Relaxed point defects in LiGaS2 (I-42d)

Each is one defect in a periodic cell, named by the atoms that it adds and removes. Nearby atoms may have rearranged, and its site needn't be the most stable one. Unless it was free, the lattice is the bulk crystal's, which may come from another functional.

Zn in place of one Ga atom (Ga11Li12S24Zn, charge -1), relaxed in r2SCAN+rVV10:
48
Lattice="2.7758 -8.3275 -5.1161 2.7758 8.3275 -5.1161 8.3275 -2.7758 5.1161" pbc="T T T"
Li 5.544 -0.007 -10.212
Li 5.576 -2.757 -7.666
Ga 8.319 -0.045 -7.672
Li 5.535 2.749 -7.666
S 4.161 -4.277 -6.401
S 6.964 -1.294 -6.425
S 4.134 1.311 -6.409
Ga 5.555 -5.554 -5.117
Li 2.783 -2.761 -5.108
Li 8.291 -2.759 -5.134
Zn 5.553 0.002 -5.113
Ga 11.085 0.008 -5.119
Li 8.32 2.746 -5.096
Li 2.789 2.759 -5.117
Ga 5.559 5.53 -5.11
S 9.808 -1.384 -3.859
S 4.285 -6.949 -3.845
S 6.823 -4.17 -3.832
S 12.366 -4.157 -3.817
S 4.247 -1.423 -3.82
S 6.864 1.404 -3.805
S 4.282 4.157 -3.828
Li 8.331 -5.554 -2.574
Ga 5.507 -2.775 -2.576
Li 2.8 -0.032 -2.561
Li 8.312 0.01 -2.563
Ga 5.6 2.765 -2.576
Li 8.32 5.545 -2.56
Ga 11.11 -2.723 -2.536
Ga 11.108 2.769 -2.547
S 9.71 -9.606 -1.272
S 6.945 -7.052 -1.304
S 4.164 -4.078 -1.264
S 9.709 -4.051 -1.292
S 1.385 -1.508 -1.261
S 6.935 -1.519 -1.284
S 4.164 1.518 -1.292
S 9.72 1.503 -1.259
S 6.935 4.071 -1.251
Ga 8.326 -2.783 -0.008
Li 5.553 0.005 -0.041
Ga 8.33 2.793 0.005
S 4.078 -1.389 1.247
S 9.598 -6.937 1.273
S 7.057 -4.171 1.283
S 9.599 -1.402 1.291
S 7.057 1.376 1.266
Ga 8.327 -0.007 2.562

Zn in place of one Ga atom (Ga11Li12S24Zn, charge +1), relaxed in r2SCAN+rVV10:
48
Lattice="2.7758 -8.3275 -5.1161 2.7758 8.3275 -5.1161 8.3275 -2.7758 5.1161" pbc="T T T"
Li 5.556 -2.865 -7.885
S 6.996 -1.449 -6.625
S 4.027 1.354 -6.573
S 4.197 -4.183 -6.362
Zn 5.488 -0.09 -5.789
Li 8.341 -2.871 -5.287
Ga 11.059 -0.012 -5.146
Ga 5.486 -5.442 -4.979
S 9.732 -1.447 -3.985
S 4.327 4.016 -3.96
S 12.335 -4.172 -3.914
S 4.244 -6.923 -3.805
S 6.859 -4.054 -3.795
S 6.284 0.745 -3.581
S 4.8 -0.763 -3.53
Ga 11.033 -2.766 -2.679
Ga 5.567 -8.37 -2.634
Li 2.733 -5.519 -2.606
Li 8.387 -0.129 -2.555
Li 8.312 -5.528 -2.512
Ga 5.391 2.686 -2.475
Ga 11.081 2.737 -2.533
Ga 5.768 -2.651 -2.407
Li 2.745 0.088 -2.332
S 4.177 -3.935 -1.414
S 6.96 3.921 -1.436
S 9.721 -9.578 -1.275
S 6.877 -7.065 -1.29
S 9.739 -4.017 -1.257
S 1.372 -1.54 -1.254
S 9.674 1.441 -1.315
S 7.083 -1.439 -1.071
S 4.096 1.549 -1.053
Li 5.686 -5.352 -0.192
Li 10.952 -5.639 -0.098
Li 11.092 -11.091 -0.006
Ga 2.803 -2.784 0.002
Li 11.047 -0.056 -0.049
Ga 8.304 2.726 -0.031
Ga 8.448 -2.774 0.136
Li 5.59 0.04 0.086
S 4.106 -1.412 1.237
S 9.551 -6.947 1.257
S 7.082 -4.156 1.314
S 7.061 1.416 1.342
S 9.686 -1.361 1.408
Li 5.576 -2.765 2.562
Ga 8.352 0.043 2.617

Zn in place of one Ga atom (Ga11Li12S24Zn, charge +3), relaxed in r2SCAN+rVV10:
48
Lattice="2.7758 -8.3275 -5.1161 2.7758 8.3275 -5.1161 8.3275 -2.7758 5.1161" pbc="T T T"
Li 5.528 -2.759 -7.685
Li 5.535 2.684 -7.696
S 4.133 -4.298 -6.509
S 7.02 -1.284 -6.483
S 3.734 0.929 -6.105
Ga 5.441 -5.6 -5.207
Li 8.355 -2.678 -5.078
S 4.175 -0.662 -4.972
Li 8.417 2.757 -5.022
Li 2.747 2.919 -4.851
Zn 6.379 0.024 -4.814
S 6.724 -4.106 -3.997
S 4.254 -6.971 -3.867
S 12.358 -4.075 -3.802
S 9.751 -1.253 -3.793
S 4.345 4.208 -3.78
S 7.124 1.546 -3.487
Li 8.217 -5.652 -2.816
Ga 10.808 -2.884 -2.697
Ga 5.623 -8.274 -2.621
Li 2.855 0.038 -2.644
Li 8.352 5.541 -2.499
Ga 5.603 2.88 -2.44
Ga 5.774 -3.274 -2.22
Li 8.457 0.01 -2.235
S 9.461 -4.173 -1.417
S 9.703 -9.611 -1.259
S 6.944 -7.008 -1.292
S 6.828 -1.578 -1.276
S 1.543 -1.47 -1.342
S 4.161 1.518 -1.324
S 4.09 -4.204 -1.203
S 9.865 1.579 -1.138
S 6.964 4.144 -1.149
Li 10.948 -5.638 -0.219
Ga 8.341 -8.294 -0.015
Ga 8.285 -2.847 0.002
Ga 2.802 -2.739 0.042
Li 5.491 0.02 -0.037
Ga 8.363 2.805 0.031
S 9.559 -1.451 1.236
S 7.059 1.332 1.167
S 9.637 -6.973 1.313
S 4.119 -1.406 1.306
S 7.07 -4.173 1.365
Ga 8.262 -0.038 2.517
Ga 8.419 -5.538 2.587
Li 8.361 -2.818 5.042

Zn in place of one Ga atom (Ga11Li12S24Zn, atomic moments summing to 0.7 μB), relaxed in r2SCAN+rVV10:
48
Lattice="2.7758 -8.3275 -5.1161 2.7758 8.3275 -5.1161 8.3275 -2.7758 5.1161" pbc="T T T"
Li 5.551 -2.764 -7.665
Ga 8.331 -0.032 -7.655
Li 5.563 2.742 -7.656
S 4.158 -4.288 -6.403
S 6.961 -1.307 -6.407
S 4.1 1.287 -6.397
Ga 5.548 -5.562 -5.123
Li 8.306 -2.787 -5.132
Zn 5.552 0.004 -5.13
Ga 11.098 -0.017 -5.128
Li 8.346 2.764 -5.1
S 9.809 -1.399 -3.862
S 4.266 4.181 -3.852
S 4.285 -6.967 -3.84
S 6.827 -4.189 -3.833
S 12.38 -4.159 -3.84
S 4.238 -1.441 -3.848
S 6.826 1.417 -3.829
Li 8.33 -5.571 -2.573
Ga 5.542 -2.78 -2.586
Ga 11.091 -2.773 -2.562
Li 2.807 0.01 -2.6
Li 8.329 0.009 -2.589
Ga 5.567 2.804 -2.579
S 9.716 -9.613 -1.291
S 6.947 -7.054 -1.283
S 4.159 -4.06 -1.275
S 9.699 -4.064 -1.296
S 1.402 -1.495 -1.305
S 6.929 -1.499 -1.298
S 4.167 1.513 -1.302
S 9.705 1.521 -1.299
S 6.936 4.075 -1.273
Li 11.089 -5.569 -0.01
Ga 2.777 -2.766 -0.005
Ga 8.331 -2.77 -0.024
Li 5.549 0.014 -0.031
Li 11.09 0.026 -0.026
Ga 8.323 2.793 -0.006
S 9.602 -6.97 1.288
S 7.061 -4.158 1.262
S 4.069 -1.384 1.26
S 9.605 -1.387 1.262
S 7.056 1.381 1.26
Ga 8.333 -5.549 2.542
Li 5.55 -2.78 2.542
Ga 8.323 -0.007 2.545
Li 8.329 -2.781 5.105

Zn in place of one Ga atom (Ga11Li12S24Zn, charge +2, atomic moments summing to 0.7 μB), loosely relaxed in r2SCAN+rVV10:
48
Lattice="2.7758 -8.3275 -5.1161 2.7758 8.3275 -5.1161 8.3275 -2.7758 5.1161" pbc="T T T"
Li 5.535 -2.779 -7.688
Li 5.583 2.679 -7.676
S 7.03 -1.332 -6.495
S 4.13 -4.273 -6.44
S 3.819 0.882 -6.109
Ga 5.457 -5.601 -5.175
Li 8.369 -2.69 -5.112
Li 8.42 2.758 -5.039
Li 2.733 2.891 -4.969
Zn 6.283 -0.003 -4.905
S 4.041 -0.63 -4.785
S 6.773 -4.129 -3.971
S 4.292 -6.994 -3.831
S 12.348 -4.128 -3.802
S 9.788 -1.296 -3.798
S 4.327 4.19 -3.844
S 7.059 1.54 -3.591
Li 8.229 -5.666 -2.749
Ga 10.83 -2.922 -2.667
Ga 5.651 -8.35 -2.584
Li 2.778 0.097 -2.599
Ga 5.588 2.869 -2.492
Li 8.352 5.546 -2.508
Li 8.423 0.026 -2.364
Ga 5.827 -3.234 -2.223
S 9.464 -4.16 -1.374
S 6.958 -7.036 -1.273
S 1.512 -1.468 -1.329
S 6.878 -1.537 -1.291
S 4.154 1.533 -1.326
S 9.722 -9.612 -1.248
S 4.12 -4.156 -1.235
S 9.807 1.567 -1.194
S 6.95 4.128 -1.194
Li 10.948 -5.592 -0.145
Li 5.509 0.034 -0.063
Ga 8.358 -8.306 0.003
Ga 8.297 -2.801 0.033
Ga 2.817 -2.721 0.04
Li 0.027 -0.039 -0.025
Ga 8.33 2.799 0.006
S 7.043 1.35 1.195
S 9.644 -6.984 1.349
S 7.074 -4.163 1.343
S 4.161 -1.393 1.264
S 9.561 -1.379 1.251
Ga 8.262 0.002 2.549
Ga 8.396 -5.536 2.586
